Relaxed surfaces of Ti4GaB6 (Pmmm)

Miller indices refer to the conventional cell with roughly a = 3.0 Å, b = 21.8 Å, c = 3.2 Å. A slab's termination, or an adsorbate's site, needn't be the most stable one. Unless it was free, the lattice is the bulk crystal's, which may come from another functional.

A (010) slab (12 B, 2 Ga and 8 Ti atoms, net moment 1 μB), relaxed in r2SCAN with the first 14 atoms held:
22
Lattice="3.0242 0 0 0 3.2564 0 0 0 34.9152" pbc="T T F"
B 0 0 11.624
Ti 1.512 1.628 12.49
B 0 0 13.367
B 1.512 0 14.238
Ti 0 1.628 15.11
B 1.512 0 15.983
B 0 0 16.854
Ti 1.512 1.628 17.731
B 0 0 18.596
B 1.512 0 19.467
Ti 0 1.628 20.345
B 1.512 0 21.225
B 0 0 22.105
Ti 1.512 1.628 22.871
Ti 1.512 1.628 7.384
B 0 0 8.097
B 1.512 0 8.994
Ti 0 1.628 9.869
B 1.512 0 10.757
Ga 0 0 24.428
Ti 1.512 1.628 26.008
Ga 0 0 27.5
